Relaxed structures from a DFT study of Si on C's site near the interface of SiO2 on the polar faces of 4H-SiC

They can include metastable forms and reference structures, such as a clean host or a free molecule. Learned potentials proposed many of the starting structures, and made any amorphous part.

A periodic cell (C90H8O63Si121, charge +3, net moment 1 μB), relaxed in r2SCAN:
282
Lattice="11.0972 0 0 -0.4268 11.089 0 -0.8096 0.6209 25.9901" pbc="T T T"
C 4.056 4.64 0.483
C 4.924 1.641 0.632
C 3.178 7.63 0.602
C 10.855 0.11 0.742
C 7.964 1.041 0.701
C 1.885 2.387 0.734
C 7.028 3.887 0.748
C 0.958 5.287 0.681
C 6.172 6.863 0.676
C 8.287 9.027 0.683
C 2.321 10.565 0.731
C 10.01 3.045 0.758
C 9.2 6.048 0.763
C 0.194 8.293 0.774
C 5.304 9.82 0.759
Si 3.622 2.908 1.215
Si 2.762 5.873 1.152
Si 7.03 10.327 1.243
Si 6.586 2.175 1.323
Si 5.736 5.136 1.271
Si 7.851 7.344 1.34
Si 4.882 8.094 1.31
Si 1.907 8.832 1.32
Si 4.031 11.05 1.339
Si 1.46 0.665 1.355
Si 0.593 3.57 1.366
Si 8.732 4.305 1.367
Si -0.218 6.617 1.427
Si 9.985 9.509 1.36
Si 9.633 1.361 1.473
C 3.621 2.904 3.143
C 2.749 5.847 3.1
C 1.473 0.674 3.237
C 6.6 2.152 3.21
C 0.62 3.614 3.239
C 8.738 4.36 3.237
C 5.732 5.114 3.171
C 7.886 7.318 3.213
C 4.884 8.074 3.193
C 1.91 8.81 3.209
C 10.008 9.523 3.239
C 7.041 10.314 3.166
C 4.039 11.039 3.219
C 9.606 1.391 3.307
C -0.218 6.575 3.264
Si 6.173 0.433 3.837
Si 3.188 1.185 3.834
Si 5.311 3.391 3.818
Si 2.342 4.131 3.799
Si 7.439 5.596 3.835
Si 4.451 6.345 3.801
Si 1.505 7.083 3.832
Si 6.593 8.578 3.814
Si 3.611 9.314 3.843
Si 0.213 1.9 3.898
Si 8.301 2.635 3.867
Si 10.445 4.846 3.871
Si 9.584 7.816 3.876
Si 0.625 10.035 3.86
Si 8.73 10.757 3.876
C 6.177 0.422 5.731
C 3.19 1.179 5.738
C 8.305 2.638 5.748
C 5.319 3.386 5.72
C 2.345 4.133 5.712
C 7.447 5.601 5.727
C 4.457 6.345 5.704
C 1.497 7.078 5.725
C 6.596 8.569 5.712
C 3.613 9.308 5.738
C 0.206 1.905 5.773
C 10.447 4.857 5.75
C 9.591 7.814 5.755
C 0.629 10.037 5.755
C 8.734 10.761 5.757
Si 6.596 2.144 6.35
Si 5.735 5.115 6.34
Si 7.87 7.333 6.345
Si 4.889 8.067 6.343
Si 1.487 0.677 6.378
Si 9.588 1.402 6.367
Si 3.617 2.901 6.359
Si 0.645 3.635 6.363
Si 8.734 4.367 6.354
Si 2.767 5.848 6.362
Si -0.21 6.583 6.355
Si 1.913 8.801 6.364
Si 10.02 9.54 6.382
Si 7.026 10.283 6.367
Si 4.044 11.031 6.365
C 9.585 1.402 8.245
C 6.594 2.14 8.234
C 0.65 3.638 8.247
C 8.738 4.369 8.235
C 5.733 5.121 8.228
C -0.207 6.591 8.235
C 7.868 7.344 8.225
C 4.891 8.064 8.239
C 1.482 0.686 8.271
C 3.616 2.903 8.261
C 2.763 5.852 8.266
C 1.911 8.799 8.255
C 10.021 9.547 8.271
C 7.029 10.289 8.259
C 4.041 11.029 8.271
Si 10.045 3.118 8.838
Si 7.002 3.87 8.82
Si 9.168 6.126 8.813
Si 7.882 0.927 8.89
Si 4.895 1.679 8.892
Si 1.918 2.413 8.906
Si 4.041 4.622 8.901
Si 1.058 5.356 8.899
Si 6.171 6.839 8.874
Si 3.195 7.575 8.899
Si 0.205 8.309 8.888
Si 8.308 9.056 8.888
Si 5.331 9.775 8.872
Si 2.322 10.524 8.873
Si -0.653 11.277 8.897
C 10.055 3.109 10.706
C 6.995 3.865 10.677
C 9.163 6.138 10.664
C 7.885 0.934 10.809
C 4.895 1.693 10.82
C 1.916 2.427 10.825
C 4.044 4.63 10.816
C 1.052 5.355 10.816
C 6.171 6.842 10.78
C 3.195 7.58 10.816
C 0.198 8.305 10.785
C 8.309 9.061 10.794
C 5.34 9.766 10.773
C 2.301 10.522 10.763
C -0.655 11.292 10.802
Si 8.738 4.377 11.094
Si 4.036 11.011 11.271
Si 1.488 0.702 11.408
Si 9.591 1.441 11.438
Si 6.624 2.183 11.425
Si 5.778 5.106 11.385
Si -0.261 6.574 11.39
Si 7.884 7.317 11.386
Si 1.895 8.796 11.425
Si 10.029 9.558 11.396
Si 7.03 10.296 11.418
Si 3.606 2.927 11.482
Si 0.605 3.636 11.451
Si 2.761 5.857 11.451
Si 4.897 8.06 11.465
C 8.759 4.374 12.82
C 1.484 0.708 13.291
C 5.841 5.085 13.27
C -0.306 6.537 13.295
C 7.905 7.293 13.288
C 1.83 8.744 13.314
C 10.045 9.568 13.275
C 7.05 10.273 13.323
C 9.575 1.461 13.419
C 6.687 2.249 13.378
C 0.562 3.639 13.416
C 2.773 5.885 13.361
C 4.93 7.996 13.43
C 3.59 3.031 13.46
Si 4.002 10.932 13.512
Si 7.649 5.465 13.81
Si 8.399 2.947 13.894
Si 10.196 4.824 13.863
Si 1.365 7.042 13.924
Si 9.595 7.829 13.869
Si 0.643 10.063 13.933
Si 0.178 1.909 14.031
Si 5.375 3.45 13.991
Si 4.557 6.251 13.952
Si 6.658 8.521 13.999
Si 8.783 10.781 13.955
Si 6.484 0.583 14.094
Si 3.005 1.442 14.147
Si 2.215 4.262 14.065
Si 3.46 8.916 14.211
C 8.735 4.442 15.16
H 1.229 7.074 15.378
O 9.538 7.96 15.496
O 5.539 3.602 15.615
O 4.749 6.097 15.579
O 6.985 8.579 15.62
O 0.748 10.264 15.565
O 8.75 10.518 15.576
O 6.26 0.463 15.668
O 0.284 1.638 15.679
O 1.947 4.481 15.673
O 2.786 1.341 15.753
O 3.204 8.643 15.776
H 8.717 4.474 16.247
Si 8.485 9.009 16.173
Si 1.434 0.606 16.326
Si 5.155 4.863 16.574
H 10.352 1.82 17.15
Si 2.343 5.016 17.169
Si 6.247 0.739 17.268
O 2.342 6.624 17.284
Si 2.989 8.104 17.301
O 7.451 1.788 17.429
O 3.839 4.459 17.414
O 6.232 5.254 17.698
O 8.737 8.965 17.736
O 4.875 1.451 17.759
O 4.478 8.102 17.906
O 6.009 10.359 17.927
O 1.179 11.485 17.897
O 10.021 1.541 18.013
O 2.011 9.055 18.159
O 1.438 4.383 18.339
Si 8.622 2.178 18.472
O 8.743 3.8 18.539
Si 5.533 9.012 18.718
O 8.959 6.503 18.751
Si 8.375 7.998 18.988
Si 1.435 10.306 19.02
O 6.761 8.031 19.067
Si 4.553 2.178 19.19
Si 5.876 5.011 19.31
O 2.986 2.518 19.368
O 5.474 3.455 19.459
Si 8.714 5.091 19.524
Si 1.85 3.601 19.716
O 0.01 10.04 19.701
O 8.165 1.476 19.849
H 4.82 5.9 19.783
O 4.826 9.487 20.072
O 7.233 5.215 20.168
O 2.487 10.651 20.218
O 5.008 1.093 20.287
O 0.505 2.916 20.302
O 8.989 8.636 20.325
O 9.822 4.87 20.671
Si 4.041 10.729 20.719
O 2.398 4.628 20.877
Si 10.048 9.722 20.875
Si 8.653 1.192 21.353
Si -0.532 3.601 21.358
O 9.243 11.02 21.399
O 1.052 6.715 21.736
O 9.472 2.518 21.811
O -0.247 9.045 22.108
Si 1.64 5.261 22.168
O 7.327 0.939 22.26
O 4.483 10.669 22.276
O 0.397 4.25 22.545
Si 0.198 7.648 22.743
Si 5.602 11.517 23.095
O 9.961 6.8 23.174
O 2.533 5.542 23.494
O 5.223 1.568 23.873
O 1.142 7.913 24.044
O 8.818 4.461 24.084
O 4.095 3.707 24.204
O 9.781 2.033 24.317
O 5.094 5.985 24.299
O 3.95 8.184 24.251
O 6.71 8.226 24.268
O 2.399 10.119 24.315
O 8.709 10.374 24.318
O 6.144 10.631 24.326
O 0.001 11.22 24.314
O 2.605 1.595 24.35
Si 9.583 5.87 24.417
Si 3.681 5.187 24.574
Si 4.056 2.215 24.737
Si 2.45 8.562 24.733
Si 5.334 7.512 24.788
Si 7.322 9.664 24.814
Si 1.501 11.319 24.871
Si 9.639 11.618 24.862
Si 8.797 3.115 25.018
O 7.448 2.131 25.307
O -0.112 5.713 25.277
O 8.574 6.77 25.348
H 0.993 3.022 25.628
H 6.252 4.493 25.643
H -0.636 8.864 25.669
H 4.46 10.45 25.657

A periodic cell (C90H8O63Si121, charge +4), relaxed in r2SCAN:
282
Lattice="11.0972 0 0 -0.4268 11.089 0 -0.8096 0.6209 25.9901" pbc="T T T"
C 4.055 4.638 0.478
C 4.923 1.64 0.627
C 3.178 7.63 0.596
C 10.856 0.109 0.735
C 7.968 1.042 0.688
C 1.885 2.388 0.728
C 7.026 3.885 0.743
C 0.955 5.283 0.667
C 6.172 6.862 0.671
C 8.289 9.027 0.678
C 2.321 10.566 0.725
C 10.009 3.044 0.75
C 9.205 6.045 0.751
C 0.197 8.293 0.768
C 5.303 9.82 0.753
Si 2.761 5.878 1.149
Si 3.62 2.911 1.213
Si 7.025 10.329 1.238
Si 6.579 2.177 1.321
Si 5.731 5.138 1.269
Si 7.845 7.35 1.338
Si 4.879 8.096 1.307
Si 1.908 8.836 1.317
Si 4.027 11.052 1.336
Si 1.458 0.666 1.351
Si 0.588 3.57 1.364
Si 8.729 4.305 1.364
Si -0.221 6.625 1.427
Si 9.983 9.512 1.357
Si 9.633 1.363 1.471
C 3.622 2.902 3.139
C 2.748 5.845 3.096
C 1.474 0.673 3.232
C 6.602 2.149 3.205
C 0.62 3.613 3.235
C 8.738 4.359 3.232
C 5.732 5.112 3.167
C 7.889 7.316 3.208
C 4.885 8.072 3.189
C 1.911 8.81 3.205
C 10.01 9.523 3.235
C 7.043 10.313 3.16
C 4.04 11.037 3.215
C 9.607 1.39 3.303
C -0.217 6.573 3.259
Si 6.171 0.433 3.839
Si 3.187 1.185 3.833
Si 5.309 3.391 3.819
Si 2.341 4.131 3.799
Si 7.437 5.596 3.837
Si 4.45 6.345 3.801
Si 1.506 7.085 3.834
Si 6.591 8.58 3.815
Si 3.61 9.315 3.844
Si 0.213 1.9 3.898
Si 8.301 2.635 3.868
Si 10.444 4.846 3.871
Si 9.583 7.819 3.878
Si 0.625 10.037 3.861
Si 8.73 10.758 3.877
C 6.178 0.421 5.729
C 3.191 1.177 5.735
C 8.306 2.637 5.745
C 5.32 3.384 5.717
C 2.346 4.131 5.709
C 10.448 4.856 5.748
C 7.448 5.6 5.726
C 4.457 6.343 5.701
C 1.497 7.077 5.723
C 6.597 8.568 5.709
C 3.614 9.307 5.735
C 0.207 1.905 5.771
C 9.591 7.813 5.754
C 0.63 10.036 5.753
C 8.735 10.76 5.754
Si 5.737 5.112 6.343
Si 7.872 7.331 6.348
Si 4.89 8.064 6.345
Si 1.489 0.676 6.379
Si 9.59 1.4 6.369
Si 6.598 2.143 6.352
Si 3.618 2.898 6.36
Si 0.646 3.633 6.364
Si 8.736 4.365 6.357
Si 2.768 5.845 6.364
Si -0.209 6.581 6.359
Si 1.914 8.798 6.366
Si 10.022 9.538 6.385
Si 7.029 10.282 6.369
Si 4.045 11.029 6.366
C 9.587 1.401 8.245
C 6.596 2.139 8.233
C 0.651 3.637 8.246
C 8.739 4.368 8.235
C 5.734 5.12 8.228
C -0.206 6.59 8.235
C 7.868 7.343 8.225
C 4.891 8.062 8.237
C 1.484 0.685 8.269
C 3.618 2.901 8.259
C 2.764 5.851 8.265
C 1.911 8.797 8.254
C 10.022 9.547 8.271
C 7.03 10.288 8.258
C 4.043 11.028 8.27
Si 10.047 3.117 8.84
Si 7.004 3.87 8.822
Si 9.169 6.125 8.815
Si 7.884 0.926 8.891
Si 4.897 1.678 8.892
Si 1.92 2.412 8.906
Si 4.042 4.621 8.902
Si 1.059 5.355 8.901
Si 6.172 6.838 8.876
Si 3.195 7.573 8.9
Si 0.205 8.307 8.89
Si 8.309 9.055 8.89
Si 5.332 9.773 8.87
Si 2.323 10.521 8.87
Si -0.651 11.277 8.898
C 10.057 3.109 10.707
C 6.997 3.865 10.679
C 9.162 6.138 10.665
C 7.888 0.934 10.811
C 4.899 1.691 10.821
C 1.921 2.426 10.825
C 4.046 4.629 10.817
C 1.052 5.354 10.816
C 6.171 6.842 10.78
C 3.194 7.577 10.816
C 0.196 8.305 10.786
C 8.309 9.063 10.796
C 5.341 9.763 10.768
C 2.303 10.517 10.759
C -0.649 11.292 10.805
Si 8.739 4.377 11.096
Si 4.039 11.007 11.26
Si 1.498 0.699 11.404
Si 9.596 1.44 11.438
Si 6.627 2.184 11.425
Si 5.78 5.107 11.386
Si -0.262 6.573 11.392
Si 7.884 7.318 11.388
Si 1.894 8.792 11.425
Si 10.028 9.558 11.397
Si 7.027 10.297 11.416
Si 3.611 2.925 11.481
Si 0.607 3.635 11.451
Si 2.762 5.856 11.452
Si 4.896 8.058 11.465
C 8.761 4.377 12.823
C 1.516 0.696 13.292
C 5.843 5.091 13.271
C -0.309 6.537 13.296
C 7.902 7.298 13.29
C 1.822 8.736 13.314
C 10.038 9.571 13.276
C 7.024 10.278 13.325
C 9.585 1.459 13.421
C 6.694 2.256 13.381
C 0.567 3.638 13.416
C 2.774 5.883 13.362
C 4.924 7.999 13.432
C 3.601 3.032 13.463
Si 3.999 10.917 13.498
Si 7.651 5.47 13.814
Si 8.407 2.955 13.902
Si 10.197 4.827 13.867
Si 1.361 7.037 13.928
Si 9.591 7.83 13.873
Si 0.641 10.057 13.939
Si 0.189 1.915 14.041
Si 5.384 3.462 13.998
Si 4.556 6.253 13.957
Si 6.651 8.521 14.006
Si 8.778 10.787 13.963
Si 6.48 0.607 14.109
Si 2.215 4.266 14.072
Si 3.016 1.46 14.166
Si 3.447 8.912 14.217
C 8.739 4.447 15.165
H 1.227 7.067 15.381
O 9.535 7.965 15.499
O 5.546 3.608 15.62
O 4.749 6.099 15.582
O 6.98 8.58 15.623
O 0.745 10.263 15.568
O 8.741 10.52 15.579
O 6.238 0.459 15.674
O 0.303 1.643 15.682
O 1.945 4.476 15.677
O 2.801 1.327 15.763
O 3.195 8.644 15.781
Si 8.48 9.01 16.181
Si 1.439 0.6 16.336
H 8.722 4.479 16.252
Si 5.155 4.868 16.583
H 10.386 1.878 17.188
Si 2.341 5.014 17.176
Si 6.246 0.736 17.279
O 2.337 6.622 17.284
Si 2.985 8.101 17.309
O 7.459 1.777 17.419
O 3.837 4.457 17.415
O 6.229 5.26 17.708
O 8.733 8.968 17.741
O 4.879 1.451 17.771
O 4.475 8.1 17.907
O 6.009 10.353 17.928
O 1.182 11.485 17.904
O 10.027 1.551 18.021
O 2.006 9.053 18.163
O 1.435 4.377 18.342
Si 8.62 2.18 18.47
O 8.733 3.802 18.533
O 8.958 6.505 18.749
Si 5.531 9.008 18.721
Si 8.372 7.997 18.993
Si 1.433 10.303 19.027
O 6.759 8.027 19.07
Si 4.554 2.179 19.201
Si 5.876 5.013 19.321
O 2.987 2.517 19.372
O 5.477 3.456 19.466
Si 8.713 5.092 19.52
Si 1.849 3.597 19.719
O 0.004 10.042 19.7
O 8.158 1.475 19.844
H 4.817 5.9 19.795
O 4.823 9.486 20.074
O 7.235 5.217 20.174
O 2.482 10.647 20.227
O 5.004 1.093 20.299
O 0.507 2.91 20.309
O 8.984 8.635 20.33
O 9.826 4.87 20.662
Si 4.037 10.726 20.722
O 2.396 4.627 20.879
Si 10.042 9.726 20.873
Si 8.649 1.194 21.348
Si -0.536 3.601 21.354
O 9.24 11.024 21.401
O 1.053 6.719 21.734
O 9.464 2.522 21.81
O -0.249 9.053 22.109
Si 1.634 5.262 22.164
O 7.326 0.94 22.262
O 4.48 10.661 22.28
O 0.388 4.256 22.547
Si 0.197 7.655 22.734
Si 5.6 11.513 23.089
O 9.958 6.806 23.166
O 2.525 5.542 23.496
O 5.225 1.561 23.877
O 1.137 7.916 24.041
O 8.812 4.462 24.08
O 4.101 3.707 24.202
O 3.951 8.184 24.247
O 2.601 1.6 24.348
O 9.774 2.028 24.312
O 5.095 5.983 24.297
O 6.716 8.219 24.268
O 2.404 10.121 24.313
O 8.712 10.367 24.315
O 6.144 10.628 24.324
O 0.002 11.219 24.308
Si 9.58 5.871 24.399
Si 3.68 5.187 24.563
Si 4.055 2.215 24.727
Si 2.45 8.563 24.721
Si 5.334 7.511 24.778
Si 7.323 9.662 24.804
Si 1.502 11.32 24.861
Si 9.64 11.614 24.851
Si 8.796 3.114 25.008
O 7.443 2.129 25.305
O -0.118 5.725 25.274
O 8.579 6.769 25.346
H 0.993 3.024 25.622
H 6.249 4.49 25.638
H -0.634 8.863 25.663
H 4.46 10.449 25.651

A periodic cell (C90H8O63Si121, charge -1, net moment 1 μB), relaxed in r2SCAN:
282
Lattice="11.0972 0 0 -0.4268 11.089 0 -0.8096 0.6209 25.9901" pbc="T T T"
C 4.061 4.642 0.486
C 4.927 1.643 0.636
C 3.173 7.633 0.616
C 7.962 1.049 0.724
C 1.889 2.389 0.742
C 0.976 5.305 0.718
C 6.163 6.868 0.686
C 8.279 9.03 0.693
C 2.318 10.566 0.745
C 10.852 0.111 0.755
C 10.013 3.059 0.771
C 7.032 3.896 0.761
C 9.184 6.07 0.8
C 0.185 8.293 0.788
C 5.303 9.822 0.772
Si 3.626 2.907 1.223
Si 2.761 5.86 1.161
Si 6.592 2.182 1.335
Si 5.736 5.135 1.284
Si 7.856 7.325 1.342
Si 4.88 8.089 1.324
Si 1.896 8.824 1.329
Si 7.035 10.325 1.263
Si 4.032 11.05 1.35
Si 1.458 0.67 1.369
Si 0.606 3.579 1.374
Si 8.737 4.322 1.374
Si -0.225 6.59 1.423
Si 9.984 9.502 1.37
Si 9.639 1.369 1.484
C 2.752 5.846 3.11
C 1.469 0.67 3.247
C 6.591 2.154 3.218
C 3.616 2.904 3.15
C 0.617 3.613 3.247
C 8.735 4.359 3.246
C 5.728 5.116 3.181
C 7.876 7.32 3.222
C 4.878 8.077 3.204
C 1.905 8.807 3.216
C 10 9.525 3.248
C 7.035 10.312 3.178
C 4.034 11.042 3.226
C 9.6 1.393 3.316
C -0.223 6.577 3.273
Si 6.173 0.429 3.844
Si 3.182 1.181 3.842
Si 5.308 3.389 3.822
Si 2.335 4.13 3.808
Si 7.436 5.595 3.841
Si 4.447 6.344 3.804
Si 1.496 7.071 3.835
Si 6.59 8.573 3.82
Si 3.607 9.31 3.849
Si 0.208 1.899 3.897
Si 8.296 2.632 3.874
Si 10.446 4.846 3.875
Si 9.581 7.806 3.873
Si 0.62 10.028 3.865
Si 8.724 10.756 3.881
C 6.167 0.414 5.738
C 3.181 1.169 5.746
C 5.308 3.378 5.726
C 2.338 4.123 5.719
C 7.439 5.593 5.732
C 4.449 6.338 5.711
C 1.489 7.07 5.73
C 6.588 8.56 5.721
C 3.604 9.299 5.744
C 0.196 1.896 5.776
C 8.295 2.63 5.753
C 10.439 4.848 5.755
C 9.581 7.805 5.757
C 0.619 10.027 5.76
C 8.724 10.753 5.763
Si 5.727 5.109 6.345
Si 7.861 7.326 6.349
Si 1.477 0.669 6.384
Si 9.576 1.395 6.37
Si 6.585 2.138 6.357
Si 3.607 2.893 6.366
Si 0.636 3.628 6.366
Si 8.724 4.36 6.357
Si 2.757 5.843 6.366
Si -0.218 6.577 6.357
Si 4.882 8.062 6.352
Si 1.905 8.794 6.37
Si 10.009 9.53 6.384
Si 7.015 10.276 6.375
Si 4.034 11.022 6.374
C 9.575 1.398 8.247
C 6.584 2.135 8.24
C 0.641 3.633 8.248
C 8.73 4.364 8.237
C 5.726 5.117 8.232
C -0.214 6.587 8.236
C 7.861 7.338 8.228
C 4.885 8.063 8.247
C 1.472 0.68 8.273
C 3.608 2.898 8.267
C 2.756 5.849 8.269
C 1.905 8.797 8.261
C 10.013 9.542 8.271
C 7.02 10.283 8.266
C 4.032 11.025 8.278
Si 10.036 3.114 8.84
Si 6.994 3.865 8.824
Si 9.161 6.121 8.816
Si 7.871 0.922 8.896
Si 4.883 1.672 8.907
Si 1.907 2.408 8.91
Si 4.033 4.62 8.905
Si 1.05 5.352 8.899
Si 6.164 6.836 8.88
Si 3.188 7.574 8.904
Si 0.199 8.307 8.89
Si 8.301 9.052 8.893
Si 5.32 9.778 8.891
Si 2.313 10.526 8.887
Si -0.666 11.273 8.899
C 10.046 3.107 10.704
C 6.99 3.861 10.678
C 9.161 6.133 10.666
C 7.874 0.93 10.81
C 4.883 1.687 10.826
C 1.905 2.425 10.823
C 4.037 4.63 10.815
C 1.048 5.353 10.814
C 6.169 6.837 10.784
C 3.193 7.581 10.818
C 0.199 8.303 10.783
C 8.308 9.056 10.791
C 5.331 9.772 10.79
C 2.294 10.529 10.771
C -0.669 11.286 10.795
Si 8.733 4.371 11.098
Si 4.019 11.009 11.325
Si 1.465 0.699 11.417
Si 9.579 1.436 11.439
Si 6.609 2.177 11.436
Si 5.773 5.097 11.387
Si 2.759 5.859 11.449
Si -0.263 6.572 11.39
Si 7.885 7.312 11.386
Si 1.896 8.802 11.425
Si 10.028 9.551 11.395
Si 7.034 10.287 11.432
Si 3.596 2.925 11.486
Si 0.595 3.631 11.454
Si 4.9 8.059 11.468
C 8.747 4.371 12.823
C 1.41 0.729 13.288
C 5.826 5.062 13.273
C -0.305 6.532 13.292
C 7.905 7.283 13.288
C 1.839 8.752 13.313
C 10.065 9.561 13.274
C 7.11 10.263 13.325
C 9.546 1.465 13.411
C 6.672 2.232 13.375
C 0.545 3.64 13.418
C 2.763 5.888 13.358
C 4.935 7.982 13.428
C 3.554 3.03 13.451
Si 4.022 10.975 13.57
Si 7.638 5.454 13.805
Si 9.601 7.824 13.849
Si 8.368 2.922 13.875
Si 10.19 4.815 13.855
Si 4.558 6.245 13.929
Si 1.372 7.052 13.908
Si 0.652 10.069 13.908
Si 8.791 10.764 13.925
Si 0.145 1.894 13.995
Si 5.351 3.408 13.958
Si 2.217 4.25 14.036
Si 6.67 8.527 13.975
Si 6.461 0.517 14.066
Si 2.977 1.392 14.086
Si 3.488 8.941 14.171
C 8.724 4.424 15.153
H 1.227 7.079 15.363
O 9.542 7.941 15.488
O 5.51 3.574 15.599
O 4.738 6.09 15.572
O 6.992 8.579 15.614
O 0.754 10.261 15.554
O 8.789 10.508 15.565
O 6.434 0.505 15.685
O 2.746 1.376 15.722
O 0.233 1.625 15.669
O 1.965 4.486 15.664
O 3.218 8.643 15.753
Si 8.498 9.009 16.14
H 8.705 4.457 16.24
Si 1.419 0.622 16.282
Si 5.155 4.845 16.535
H 10.274 1.702 17.057
Si 2.36 5.027 17.141
Si 6.263 0.774 17.244
O 2.364 6.634 17.295
Si 3.003 8.118 17.262
O 3.852 4.469 17.424
O 7.386 1.887 17.533
O 4.853 1.446 17.723
O 6.245 5.23 17.664
O 8.749 8.962 17.714
O 4.486 8.136 17.896
O 1.165 11.49 17.87
O 9.984 1.512 17.964
O 6.019 10.404 17.951
O 2.022 9.059 18.145
O 1.451 4.409 18.327
Si 8.636 2.194 18.487
O 8.816 3.81 18.581
Si 5.541 9.043 18.703
O 8.967 6.519 18.783
Si 8.38 8.021 18.973
Si 1.444 10.32 18.983
Si 4.541 2.179 19.148
O 6.767 8.053 19.059
Si 5.874 5.005 19.265
O 2.976 2.522 19.359
O 5.454 3.458 19.447
Si 8.723 5.104 19.548
Si 1.852 3.624 19.697
H 4.832 5.912 19.735
O 0.032 10.047 19.704
O 8.221 1.486 19.875
O 7.221 5.205 20.145
O 4.836 9.493 20.072
O 2.5 10.666 20.188
O 5.014 1.104 20.251
O 0.493 2.957 20.279
O 8.989 8.67 20.309
O 9.804 4.897 20.726
Si 4.052 10.745 20.703
O 2.41 4.637 20.866
Si 10.07 9.725 20.877
Si 8.684 1.196 21.381
Si -0.523 3.622 21.374
O 9.278 11.026 21.42
O 1.054 6.708 21.739
O 9.504 2.522 21.833
O -0.238 9.023 22.099
Si 1.665 5.265 22.174
O 7.34 0.947 22.261
O 4.495 10.7 22.257
O 0.434 4.24 22.545
Si 0.201 7.632 22.764
Si 5.609 11.536 23.106
O 9.97 6.791 23.193
O 2.565 5.553 23.482
O 5.219 1.593 23.856
O 1.155 7.908 24.044
O 8.845 4.461 24.083
O 4.082 3.708 24.2
O 2.613 1.584 24.349
O 9.781 2.037 24.33
O 5.095 5.993 24.299
O 3.943 8.186 24.258
O 6.683 8.252 24.261
O 2.383 10.116 24.316
O 8.698 10.39 24.32
O 6.144 10.648 24.326
O -0.003 11.229 24.323
Si 9.595 5.877 24.469
Si 3.687 5.19 24.602
Si 4.055 2.22 24.756
Si 5.329 7.518 24.814
Si 2.449 8.565 24.764
Si 7.316 9.673 24.838
Si 1.498 11.318 24.897
Si 9.636 11.626 24.891
Si 8.802 3.129 25.043
O 7.449 2.149 25.309
O -0.086 5.672 25.274
O 8.551 6.769 25.339
H 0.997 3.022 25.638
H 6.258 4.503 25.657
H -0.647 8.868 25.683
H 4.457 10.453 25.671
